Relaxed structures from a DFT study of a vacancy of O at the 180° domain wall on (010) in polar orthorhombic (Pca21) HfO2

They can include metastable forms and reference structures, such as a clean host or a free molecule. Learned potentials proposed many of the starting structures, and made any amorphous part.

The defect with the wall at one place (Hf56O111), relaxed in r2SCAN+rVV10:
167
Lattice="5.013 5.2835 0 -5.013 5.2835 0 0.0002 0.0002 35.412" pbc="T T T"
O -1.261 1.38 0.219
O -3.768 6.546 0.22
O 1.245 6.546 0.22
O -1.261 6.663 0.22
Hf 0.025 2.823 1.169
Hf -2.481 5.102 1.169
Hf 2.532 5.102 1.169
Hf 0.025 8.107 1.169
O -3.129 3.321 2.142
O 1.883 3.321 2.142
O -0.623 4.604 2.142
O -0.623 9.888 2.142
O -0.614 1.962 2.906
O -3.121 5.964 2.906
O 1.892 5.964 2.906
O -0.614 7.245 2.906
Hf 0.048 0.177 3.876
Hf 0.048 5.46 3.876
Hf -2.459 7.749 3.876
Hf 2.554 7.749 3.876
O -1.21 3.876 4.853
O -3.717 4.05 4.853
O 1.296 4.05 4.853
O -1.21 9.159 4.853
O 1.297 1.409 5.258
O -1.21 6.517 5.258
O 3.803 6.517 5.258
O 1.297 6.692 5.258
Hf 0.046 2.818 6.233
Hf -2.46 5.108 6.233
Hf 2.553 5.108 6.233
Hf 0.046 8.102 6.233
O -3.123 3.323 7.205
O 1.89 3.323 7.205
O -0.616 4.603 7.205
O -0.616 9.887 7.205
O -0.626 1.963 7.968
O -3.132 5.963 7.969
O 1.881 5.963 7.969
O -0.626 7.247 7.969
Hf 0.021 0.182 8.94
Hf 0.022 5.466 8.94
Hf -2.485 7.744 8.94
Hf 2.528 7.744 8.94
O 1.241 3.905 9.891
O -1.266 4.022 9.891
O 3.747 4.022 9.891
O 1.241 9.188 9.891
O 1.269 1.38 10.328
O -1.238 6.547 10.328
O 3.775 6.547 10.328
O 1.269 6.663 10.328
Hf -0.018 2.824 11.277
Hf -2.525 5.103 11.277
Hf 2.488 5.103 11.277
Hf -0.018 8.107 11.277
O -1.875 3.324 12.253
O 3.138 3.323 12.252
O 0.631 4.604 12.252
O 0.632 9.887 12.253
O 0.62 1.961 13.012
O -1.887 5.966 13.013
O 3.126 5.966 13.012
O 0.619 7.244 13.012
Hf -0.047 0.176 13.983
Hf -0.047 5.459 13.984
Hf -2.553 7.752 13.984
Hf 2.459 7.752 13.983
O 1.21 3.87 14.968
O -1.297 4.057 14.97
O 3.717 4.058 14.968
O 1.21 9.153 14.969
O -1.297 1.419 15.362
O -3.803 6.509 15.362
O 1.21 6.509 15.362
O -1.297 6.701 15.363
Hf -0.044 2.815 16.345
Hf -2.551 5.113 16.345
Hf 2.463 5.114 16.345
Hf -0.043 8.097 16.347
O -1.857 3.344 17.345
O 3.153 3.343 17.339
O 0.648 4.585 17.341
O 0.646 9.869 17.341
O 0.645 1.943 18.055
O -1.866 5.984 18.057
O 3.152 5.985 18.054
O 0.644 7.229 18.058
Hf -0.05 0.175 19.046
Hf -0.054 5.45 19.049
Hf -2.555 7.76 19.046
Hf 2.458 7.759 19.052
O 1.202 3.855 20.044
O 3.712 4.067 20.034
O 1.206 9.147 20.044
O -1.3 4.072 20.05
O -1.305 1.422 20.423
O -3.818 6.515 20.434
O 1.201 6.492 20.424
O -1.303 6.713 20.422
Hf -0.042 2.799 21.426
Hf -2.563 5.134 21.428
Hf 2.46 5.105 21.407
Hf -0.043 8.089 21.411
O -1.853 3.344 22.402
O 3.16 3.333 22.397
O 0.665 4.533 22.432
O 0.643 9.888 22.409
O -1.838 5.985 23.126
O 3.167 5.971 23.113
O 0.672 7.214 23.105
Hf -0.046 0.164 24.109
Hf -0.024 5.454 24.124
Hf -2.539 7.747 24.104
Hf 2.501 7.748 24.112
O 1.223 3.856 25.1
O -1.283 4.066 25.105
O 3.729 4.063 25.109
O 1.229 9.133 25.099
O -3.789 6.501 25.421
O -1.287 1.408 25.505
O 1.227 6.499 25.483
O -1.283 6.697 25.497
Hf -0.035 2.814 26.464
Hf -2.543 5.113 26.468
Hf 2.476 5.107 26.482
Hf -0.028 8.094 26.47
O -1.846 3.343 27.467
O 0.659 4.581 27.468
O -1.841 8.624 27.474
O 0.657 9.874 27.46
O 0.669 1.934 28.163
O -1.848 5.979 28.184
O 3.164 5.981 28.19
O 0.662 7.226 28.182
Hf -0.032 0.17 29.174
Hf -0.033 5.455 29.175
Hf -2.538 7.751 29.175
Hf 2.475 7.755 29.176
O 1.221 3.865 30.158
O -1.285 4.059 30.162
O 3.729 4.059 30.163
O 1.221 9.151 30.159
O -1.285 1.416 30.554
O -3.794 6.511 30.55
O 1.22 6.511 30.555
O -1.286 6.698 30.555
Hf -0.037 2.817 31.537
Hf -2.544 5.109 31.537
Hf 2.47 5.109 31.536
Hf -0.037 8.101 31.537
O -1.878 3.324 32.51
O 3.135 3.323 32.511
O 0.629 4.602 32.51
O 0.629 9.886 32.51
O 0.639 1.961 33.269
O -1.868 5.964 33.27
O 3.145 5.965 33.269
O 0.638 7.245 33.271
Hf -0.013 0.181 34.243
Hf -0.012 5.465 34.243
Hf -2.519 7.745 34.244
Hf 2.494 7.745 34.243
O -1.233 3.905 35.194
O -3.74 4.021 35.194
O 1.273 4.021 35.194
O -1.233 9.189 35.195

The defect with the wall at one place (Hf56O111), relaxed in r2SCAN+rVV10:
167
Lattice="5.013 5.2835 0 -5.013 5.2835 0 0.0002 0.0002 35.412" pbc="T T T"
O -1.207 1.38 0.219
O -3.713 6.547 0.219
O 1.3 6.547 0.219
O -1.207 6.664 0.219
Hf 0.08 2.824 1.168
Hf -2.426 5.104 1.168
Hf 2.587 5.104 1.168
Hf 0.08 8.108 1.168
O -3.076 3.324 2.143
O 1.937 3.324 2.143
O -0.57 4.604 2.143
O -0.57 9.887 2.143
O -0.558 1.961 2.903
O -3.064 5.967 2.903
O 1.949 5.967 2.903
O -0.558 7.245 2.903
Hf 0.109 0.176 3.875
Hf 0.109 5.46 3.875
Hf -2.398 7.752 3.874
Hf 2.615 7.752 3.875
O -1.148 3.87 4.859
O -3.655 4.058 4.859
O 1.359 4.058 4.861
O -1.148 9.153 4.86
O -1.148 1.226 5.253
O -1.148 6.51 5.252
O -3.655 6.703 5.252
O 1.358 6.702 5.253
Hf 0.106 2.815 6.236
Hf -2.401 5.114 6.236
Hf 2.613 5.114 6.237
Hf 0.105 8.098 6.238
O -3.091 3.343 7.23
O 1.919 3.344 7.236
O -0.586 4.585 7.232
O -0.584 9.87 7.231
O -0.583 1.944 7.946
O -3.091 5.986 7.944
O 1.929 5.985 7.947
O -0.582 7.229 7.948
Hf 0.112 0.175 8.937
Hf 0.115 5.451 8.94
Hf -2.396 7.759 8.943
Hf 2.617 7.761 8.938
O -1.14 3.856 9.934
O -3.65 4.067 9.924
O 1.362 4.072 9.94
O -1.144 9.148 9.935
O -1.133 1.233 10.325
O -1.139 6.493 10.315
O -3.646 6.707 10.314
O 1.364 6.714 10.312
Hf 0.104 2.8 11.316
Hf -2.399 5.106 11.298
Hf 2.624 5.134 11.319
Hf 0.105 8.09 11.302
O -3.098 3.333 12.287
O 1.915 3.345 12.292
O -0.604 4.532 12.322
O -0.581 9.889 12.299
O -3.105 5.971 13.005
O 1.9 5.986 13.016
O -0.61 7.214 12.996
Hf 0.108 0.164 14
Hf 0.085 5.455 14.015
Hf -2.439 7.749 14.003
Hf 2.6 7.748 13.996
O -1.161 3.857 14.991
O -3.666 4.063 14.998
O 1.345 4.066 14.995
O -1.168 9.134 14.989
O 3.851 6.502 15.312
O -1.165 6.5 15.374
O -3.664 6.692 15.396
O 1.345 6.697 15.387
Hf 0.098 2.815 16.355
Hf -2.415 5.108 16.373
Hf 2.605 5.114 16.359
Hf 0.09 8.094 16.36
O -0.594 9.874 17.35
O -3.109 3.34 17.363
O 1.909 3.344 17.357
O -0.596 4.582 17.358
O -0.607 1.935 18.054
O -3.102 5.982 18.081
O 1.911 5.98 18.074
O -0.599 7.226 18.073
Hf 0.094 0.171 19.065
Hf 0.095 5.455 19.066
Hf -2.413 7.755 19.067
Hf 2.599 7.752 19.065
O -1.159 3.865 20.049
O -1.159 9.152 20.049
O -3.667 4.059 20.052
O 1.347 4.059 20.052
O -1.157 1.228 20.44
O -1.159 6.512 20.445
O -3.666 6.7 20.445
O 1.348 6.698 20.445
Hf 0.099 2.818 21.428
Hf -2.408 5.109 21.427
Hf 2.606 5.11 21.427
Hf 0.099 8.101 21.428
O -3.073 3.324 22.401
O 1.941 3.325 22.4
O -0.567 4.603 22.4
O -0.567 9.886 22.4
O -0.577 1.961 23.16
O -3.083 5.965 23.16
O 1.93 5.965 23.16
O -0.576 7.245 23.161
Hf 0.074 0.182 24.134
Hf 0.074 5.465 24.134
Hf -2.432 7.745 24.134
Hf 2.581 7.745 24.135
O 1.295 3.906 25.085
O -1.212 4.021 25.085
O 3.801 4.021 25.085
O 1.295 9.189 25.085
O -1.184 1.263 25.522
O -1.184 6.546 25.522
O -3.69 6.664 25.521
O 1.323 6.664 25.522
Hf 0.036 2.824 26.471
Hf -2.47 5.103 26.472
Hf 2.543 5.103 26.472
Hf 0.036 8.107 26.471
O -1.821 3.322 27.444
O -4.328 4.605 27.444
O 0.685 4.605 27.444
O -1.822 8.606 27.444
O 0.677 1.962 28.208
O -1.83 5.965 28.208
O 3.183 5.965 28.208
O 0.676 7.246 28.208
Hf 0.014 0.177 29.179
Hf 0.014 5.461 29.179
Hf -2.492 7.75 29.179
Hf 2.521 7.75 29.179
O 1.272 3.876 30.155
O -1.234 4.051 30.155
O 3.778 4.051 30.155
O 1.272 9.16 30.155
O -1.235 1.41 30.56
O -3.741 6.518 30.56
O 1.272 6.518 30.561
O -1.235 6.693 30.561
Hf 0.015 2.819 31.536
Hf -2.491 5.109 31.536
Hf 2.522 5.109 31.536
Hf 0.015 8.103 31.536
O -1.828 3.324 32.507
O -4.335 4.604 32.507
O 0.679 4.604 32.508
O -1.828 8.607 32.507
O 0.688 1.964 33.271
O -1.818 5.964 33.271
O 3.194 5.964 33.271
O 0.688 7.247 33.271
Hf 0.041 0.183 34.243
Hf 0.041 5.467 34.243
Hf -2.466 7.745 34.243
Hf 2.547 7.745 34.243
O -1.179 3.906 35.193
O -3.685 4.023 35.193
O 1.328 4.023 35.193
O -1.179 9.189 35.194

The defect with the wall at one place (Hf56O111), relaxed in r2SCAN+rVV10:
167
Lattice="5.013 5.2835 0 -5.013 5.2835 0 0.0002 0.0002 35.412" pbc="T T T"
O -1.263 1.38 0.22
O -3.77 6.546 0.22
O 1.243 6.546 0.22
O -1.263 6.664 0.22
Hf 0.023 2.824 1.17
Hf -2.484 5.103 1.17
Hf 2.53 5.103 1.17
Hf 0.023 8.107 1.17
O -3.132 3.322 2.143
O 1.881 3.322 2.143
O -0.625 4.605 2.143
O -0.625 9.889 2.143
O -0.617 1.962 2.907
O -3.123 5.965 2.907
O 1.89 5.965 2.907
O -0.617 7.246 2.907
Hf 0.045 0.177 3.877
Hf 0.045 5.461 3.877
Hf -2.462 7.75 3.877
Hf 2.551 7.75 3.877
O -1.213 3.876 4.853
O -3.719 4.051 4.853
O 1.294 4.051 4.853
O -1.213 9.16 4.853
O 1.294 1.409 5.259
O -1.212 6.518 5.259
O 3.801 6.518 5.259
O 1.294 6.693 5.259
Hf 0.044 2.819 6.234
Hf -2.463 5.108 6.234
Hf 2.55 5.108 6.234
Hf 0.044 8.102 6.234
O -3.126 3.324 7.205
O 1.887 3.324 7.205
O -0.619 4.603 7.206
O -0.619 9.887 7.205
O -0.629 1.964 7.969
O -3.135 5.964 7.969
O 1.878 5.964 7.969
O -0.628 7.247 7.969
Hf 0.019 0.183 8.941
Hf 0.019 5.466 8.941
Hf -2.487 7.745 8.942
Hf 2.525 7.745 8.941
O 1.238 3.905 9.891
O -1.269 4.022 9.892
O 3.745 4.023 9.891
O 1.238 9.188 9.892
O 1.266 1.381 10.328
O -1.241 6.547 10.329
O 3.772 6.548 10.328
O 1.266 6.664 10.329
Hf -0.021 2.825 11.277
Hf -2.528 5.104 11.278
Hf 2.486 5.105 11.277
Hf -0.021 8.107 11.279
O -1.876 3.326 12.257
O 3.134 3.324 12.251
O 0.629 4.604 12.253
O 0.628 9.888 12.252
O 0.618 1.96 13.012
O -1.894 5.967 13.014
O 3.125 5.969 13.011
O 0.616 7.246 13.015
Hf -0.051 0.179 13.982
Hf -0.055 5.454 13.985
Hf -2.556 7.756 13.982
Hf 2.457 7.755 13.988
O 1.204 3.864 14.971
O -1.299 4.064 14.978
O 3.714 4.059 14.961
O 1.208 9.155 14.972
O -1.302 1.417 15.361
O -3.816 6.522 15.373
O 1.204 6.498 15.363
O -1.301 6.708 15.361
Hf 2.463 5.104 16.339
Hf -0.041 8.091 16.343
Hf -0.041 2.802 16.357
Hf -2.56 5.133 16.36
O -1.855 3.343 17.332
O 3.158 3.331 17.327
O 0.641 9.889 17.338
O 0.664 4.534 17.361
O 3.163 5.969 18.048
O 0.668 7.216 18.04
O -1.841 5.984 18.059
Hf -0.047 0.165 19.04
Hf -2.538 7.748 19.037
Hf 2.501 7.749 19.044
Hf -0.024 5.455 19.056
O 1.223 3.857 20.032
O -1.283 4.066 20.037
O 3.729 4.063 20.04
O 1.23 9.134 20.031
O -1.287 1.409 20.437
O -3.789 6.501 20.353
O 1.227 6.499 20.416
O -1.283 6.697 20.428
Hf -0.035 2.815 21.397
Hf -2.543 5.114 21.4
Hf 2.477 5.108 21.414
Hf -0.028 8.094 21.402
O -1.843 3.346 22.401
O -4.353 4.589 22.394
O 0.662 4.58 22.402
O -1.838 8.626 22.407
O 0.67 1.933 23.093
O -1.847 5.981 23.114
O 3.165 5.983 23.12
O 0.662 7.225 23.112
Hf -0.034 0.169 24.106
Hf -0.035 5.454 24.107
Hf -2.54 7.753 24.106
Hf 2.473 7.756 24.108
O 1.219 3.859 25.097
O -1.287 4.065 25.101
O 3.727 4.065 25.101
O 1.219 9.145 25.098
O -1.286 1.424 25.482
O -3.795 6.503 25.478
O 1.219 6.504 25.483
O -1.287 6.706 25.483
Hf -0.035 2.813 26.473
Hf -2.542 5.114 26.473
Hf 2.471 5.113 26.473
Hf -0.035 8.097 26.473
O -1.851 3.341 27.467
O 3.163 3.341 27.468
O 0.656 4.586 27.467
O 0.656 9.869 27.467
O 0.658 1.942 28.181
O -1.849 5.983 28.182
O 3.164 5.984 28.182
O 0.657 7.227 28.183
Hf -0.034 0.172 29.176
Hf -0.034 5.456 29.176
Hf -2.541 7.754 29.177
Hf 2.472 7.755 29.176
O 1.219 3.867 30.161
O -1.287 4.059 30.161
O 3.725 4.059 30.161
O 1.219 9.151 30.161
O -1.288 1.415 30.554
O -3.795 6.511 30.554
O 1.218 6.511 30.555
O -1.288 6.699 30.555
Hf -0.04 2.818 31.538
Hf -2.546 5.109 31.538
Hf 2.467 5.109 31.538
Hf -0.039 8.101 31.538
O -1.881 3.324 32.511
O 3.132 3.324 32.511
O 0.626 4.602 32.511
O 0.626 9.886 32.511
O 0.636 1.962 33.271
O -1.871 5.965 33.271
O 3.142 5.965 33.271
O 0.636 7.245 33.271
Hf -0.015 0.182 34.245
Hf -0.015 5.465 34.245
Hf -2.521 7.745 34.245
Hf 2.492 7.745 34.245
O -1.235 3.906 35.195
O -3.742 4.021 35.195
O 1.271 4.021 35.195
O -1.235 9.189 35.195

The defect with the wall at one place (Hf56O111), relaxed in r2SCAN+rVV10:
167
Lattice="5.013 5.2835 0 -5.013 5.2835 0 0.0002 0.0002 35.412" pbc="T T T"
O -1.263 1.38 0.22
O -3.77 6.547 0.22
O 1.243 6.547 0.22
O -1.263 6.663 0.22
Hf 0.023 2.824 1.17
Hf -2.484 5.104 1.171
Hf 2.529 5.104 1.17
Hf 0.023 8.107 1.17
O -3.134 3.324 2.145
O 1.878 3.324 2.146
O -0.628 4.604 2.146
O -0.628 9.887 2.146
O -0.618 1.961 2.905
O -3.124 5.966 2.906
O 1.889 5.966 2.906
O -0.618 7.245 2.905
Hf 0.047 0.176 3.878
Hf 0.047 5.46 3.878
Hf -2.459 7.751 3.878
Hf 2.554 7.751 3.878
O -1.211 3.871 4.862
O -3.717 4.057 4.861
O 1.296 4.057 4.862
O -1.211 9.155 4.861
O 1.296 1.418 5.256
O -1.211 6.51 5.256
O 3.802 6.51 5.256
O 1.296 6.701 5.256
Hf 0.043 2.815 6.239
Hf -2.464 5.113 6.239
Hf 2.549 5.113 6.239
Hf 0.042 8.099 6.239
O -3.153 3.341 7.232
O 1.86 3.341 7.232
O -0.647 4.588 7.232
O -0.646 9.871 7.232
O -0.647 1.947 7.952
O -3.154 5.982 7.952
O 1.859 5.983 7.951
O -0.647 7.23 7.951
Hf 0.041 0.174 8.944
Hf 0.04 5.458 8.943
Hf -2.466 7.755 8.944
Hf 2.547 7.755 8.943
O -1.215 3.87 9.928
O -3.72 4.06 9.928
O 1.292 4.06 9.927
O -1.214 9.153 9.927
O 1.293 1.415 10.324
O -1.214 6.513 10.322
O 3.799 6.513 10.321
O 1.293 6.7 10.321
Hf 0.042 2.819 11.304
Hf -2.464 5.111 11.307
Hf 2.549 5.112 11.305
Hf 0.043 8.102 11.305
O -3.13 3.327 12.28
O 1.884 3.326 12.277
O -0.625 4.603 12.277
O -0.622 9.889 12.276
O -0.635 1.963 13.037
O -3.14 5.966 13.046
O 1.872 5.968 13.036
O -0.637 7.247 13.036
Hf 0.015 0.183 14.009
Hf 0.014 5.464 14.012
Hf -2.491 7.75 14.012
Hf 2.524 7.748 14.015
O 1.232 3.907 14.96
O -1.27 4.026 14.969
O 3.743 4.022 14.954
O 1.236 9.189 14.965
O 1.256 1.391 15.413
O 3.768 6.543 15.397
O -1.243 6.552 15.399
O 1.263 6.657 15.397
Hf 2.486 5.094 16.339
Hf -0.018 8.101 16.345
Hf -0.023 2.815 16.355
Hf -2.538 5.121 16.36
O -1.883 3.322 17.306
O 3.133 3.309 17.305
O 0.639 4.557 17.337
O 0.619 9.91 17.317
O 3.126 5.945 18.079
O -1.872 5.963 18.087
O 0.634 7.236 18.069
Hf -0.048 0.169 19.043
Hf -2.531 7.745 19.046
Hf 2.503 7.743 19.047
Hf -0.023 5.459 19.06
O 1.227 3.865 20.025
O -1.28 4.057 20.033
O 3.733 4.053 20.035
O 1.234 9.143 20.026
O -1.282 1.4 20.445
O -3.786 6.509 20.356
O 1.232 6.506 20.424
O -1.278 6.69 20.438
Hf -0.031 2.815 21.394
Hf -2.54 5.112 21.398
Hf 2.481 5.106 21.413
Hf -0.021 8.094 21.401
O -1.843 3.344 22.398
O -4.353 4.59 22.391
O 0.662 4.581 22.399
O -1.838 8.623 22.404
O 0.668 1.935 23.094
O -1.849 5.978 23.116
O 3.163 5.98 23.123
O 0.661 7.227 23.115
Hf -0.033 0.169 24.106
Hf -0.034 5.454 24.106
Hf -2.538 7.751 24.105
Hf 2.475 7.755 24.108
O 1.221 3.86 25.096
O -1.285 4.064 25.099
O 3.729 4.064 25.1
O 1.221 9.146 25.096
O -1.284 1.423 25.482
O -3.793 6.503 25.477
O 1.221 6.504 25.483
O -1.286 6.705 25.483
Hf -0.034 2.813 26.472
Hf -2.541 5.113 26.472
Hf 2.473 5.112 26.472
Hf -0.034 8.096 26.472
O -1.85 3.341 27.466
O 3.164 3.34 27.467
O 0.657 4.585 27.466
O 0.657 9.869 27.466
O 0.659 1.942 28.181
O -1.849 5.983 28.182
O 3.164 5.983 28.181
O 0.657 7.227 28.183
Hf -0.034 0.172 29.176
Hf -0.034 5.455 29.176
Hf -2.54 7.754 29.176
Hf 2.473 7.754 29.176
O 1.22 3.867 30.16
O -1.287 4.059 30.161
O 3.726 4.059 30.161
O 1.22 9.151 30.16
O -1.288 1.415 30.554
O -3.794 6.511 30.554
O 1.219 6.511 30.554
O -1.288 6.698 30.554
Hf -0.039 2.817 31.538
Hf -2.545 5.109 31.538
Hf 2.468 5.109 31.538
Hf -0.039 8.101 31.538
O -1.88 3.324 32.511
O 3.133 3.324 32.511
O 0.627 4.602 32.511
O 0.627 9.886 32.511
O 0.637 1.961 33.27
O -1.87 5.965 33.27
O 3.143 5.965 33.27
O 0.637 7.245 33.27
Hf -0.014 0.182 34.245
Hf -0.015 5.465 34.245
Hf -2.521 7.745 34.245
Hf 2.492 7.745 34.245
O -1.235 3.906 35.196
O -3.741 4.022 35.196
O 1.272 4.022 35.196
O -1.235 9.189 35.196

The defect with the wall at one place (Hf56O111), relaxed in r2SCAN+rVV10:
167
Lattice="5.013 5.2835 0 -5.013 5.2835 0 0.0002 0.0002 35.412" pbc="T T T"
O -1.21 1.38 0.216
O -3.716 6.547 0.216
O 1.297 6.547 0.217
O -1.21 6.664 0.216
Hf 0.078 2.824 1.165
Hf -2.429 5.103 1.166
Hf 2.584 5.103 1.166
Hf 0.078 8.107 1.166
O -3.078 3.324 2.141
O 1.935 3.324 2.141
O -0.572 4.604 2.141
O -0.572 9.887 2.141
O -0.56 1.961 2.901
O -3.066 5.966 2.901
O 1.947 5.967 2.901
O -0.56 7.244 2.901
Hf 0.107 0.176 3.873
Hf 0.107 5.46 3.872
Hf -2.4 7.752 3.872
Hf 2.614 7.751 3.872
O -1.15 3.87 4.857
O -3.656 4.058 4.857
O 1.357 4.058 4.857
O -1.15 9.154 4.857
O -1.15 1.226 5.251
O -1.15 6.51 5.251
O -3.656 6.702 5.251
O 1.357 6.701 5.251
Hf 0.104 2.815 6.233
Hf -2.402 5.113 6.234
Hf 2.611 5.113 6.234
Hf 0.104 8.098 6.234
O -3.092 3.342 7.229
O 1.92 3.342 7.229
O -0.586 4.586 7.229
O -0.586 9.869 7.229
O -0.583 1.944 7.944
O -3.089 5.984 7.944
O 1.924 5.983 7.945
O -0.583 7.228 7.944
Hf 0.11 0.172 8.937
Hf 0.11 5.456 8.937
Hf -2.397 7.756 8.937
Hf 2.616 7.756 8.937
O -1.144 3.863 9.928
O -3.651 4.066 9.929
O 1.363 4.065 9.93
O -1.144 9.146 9.93
O -1.144 1.221 10.312
O -1.144 6.505 10.312
O -3.65 6.708 10.312
O 1.363 6.707 10.313
Hf 0.111 2.815 11.302
Hf -2.396 5.115 11.302
Hf 2.618 5.114 11.303
Hf 0.111 8.097 11.304
O -3.086 3.342 12.295
O 1.924 3.344 12.301
O -0.58 4.587 12.296
O -0.58 9.87 12.297
O -0.582 1.944 13.011
O -3.089 5.986 13.01
O 1.93 5.985 13.014
O -0.581 7.229 13.015
Hf 0.112 0.176 14.003
Hf 0.115 5.452 14.007
Hf -2.395 7.758 14.009
Hf 2.617 7.759 14.005
O -1.139 3.866 14.988
O -3.65 4.061 14.984
O 1.364 4.066 15
O -1.143 9.154 14.995
O -1.133 1.242 15.393
O -1.137 6.503 15.387
O -3.644 6.699 15.383
O 1.367 6.705 15.383
Hf 0.112 2.809 16.372
Hf -2.395 5.101 16.362
Hf 2.631 5.129 16.382
Hf 0.11 8.095 16.363
O -3.06 3.313 17.326
O 1.948 3.329 17.331
O -0.547 9.905 17.338
O -0.568 4.554 17.358
O -3.08 5.946 18.095
O 1.924 5.969 18.106
O -0.588 7.235 18.084
Hf 0.08 0.183 19.065
Hf 0.06 5.468 19.08
Hf -2.466 7.739 19.066
Hf 2.566 7.743 19.07
O 1.289 3.912 20.025
O -1.218 4.022 20.019
O 3.793 4.019 20.016
O 1.292 9.184 20.025
O -1.192 1.272 20.396
O -1.198 6.548 20.453
O -3.7 6.655 20.467
O 1.31 6.655 20.467
Hf 0.03 2.825 21.397
Hf -2.479 5.098 21.409
Hf 2.539 5.101 21.394
Hf 0.023 8.104 21.404
O -1.821 3.319 22.378
O -4.333 4.6 22.379
O 0.684 4.599 22.379
O -1.828 8.607 22.379
O 0.672 1.961 23.135
O -1.836 5.963 23.14
O 3.186 5.972 23.122
O 0.668 7.244 23.14
Hf 0.006 0.178 24.107
Hf 0.006 5.457 24.108
Hf -2.502 7.751 24.109
Hf 2.511 7.75 24.108
O 1.263 3.869 25.094
O -1.244 4.055 25.093
O 3.769 4.058 25.091
O 1.264 9.153 25.092
O -1.245 1.416 25.484
O -3.75 6.509 25.487
O 1.264 6.508 25.486
O -1.244 6.7 25.488
Hf 0.009 2.813 26.47
Hf -2.497 5.112 26.47
Hf 2.517 5.111 26.47
Hf 0.01 8.098 26.469
O -1.808 3.34 27.462
O -4.314 4.586 27.462
O 0.698 4.586 27.463
O -1.807 8.623 27.462
O 0.699 1.945 28.182
O -1.808 5.981 28.183
O 3.207 5.981 28.181
O 0.699 7.228 28.181
Hf 0.012 0.173 29.173
Hf 0.012 5.457 29.173
Hf -2.494 7.754 29.174
Hf 2.518 7.754 29.174
O 1.267 3.868 30.157
O -1.239 4.058 30.157
O 3.774 4.058 30.157
O 1.267 9.152 30.157
O -1.24 1.415 30.552
O -3.747 6.512 30.552
O 1.266 6.512 30.552
O -1.24 6.698 30.552
Hf 0.01 2.818 31.534
Hf -2.497 5.109 31.535
Hf 2.516 5.109 31.535
Hf 0.01 8.101 31.534
O -1.83 3.325 32.507
O -4.337 4.602 32.507
O 0.676 4.602 32.507
O -1.83 8.608 32.507
O 0.687 1.962 33.267
O -1.819 5.965 33.267
O 3.194 5.965 33.267
O 0.688 7.246 33.267
Hf 0.038 0.182 34.241
Hf 0.038 5.466 34.241
Hf -2.469 7.745 34.241
Hf 2.544 7.745 34.241
O -1.181 3.905 35.192
O -3.688 4.022 35.192
O 1.325 4.022 35.192
O -1.181 9.189 35.192
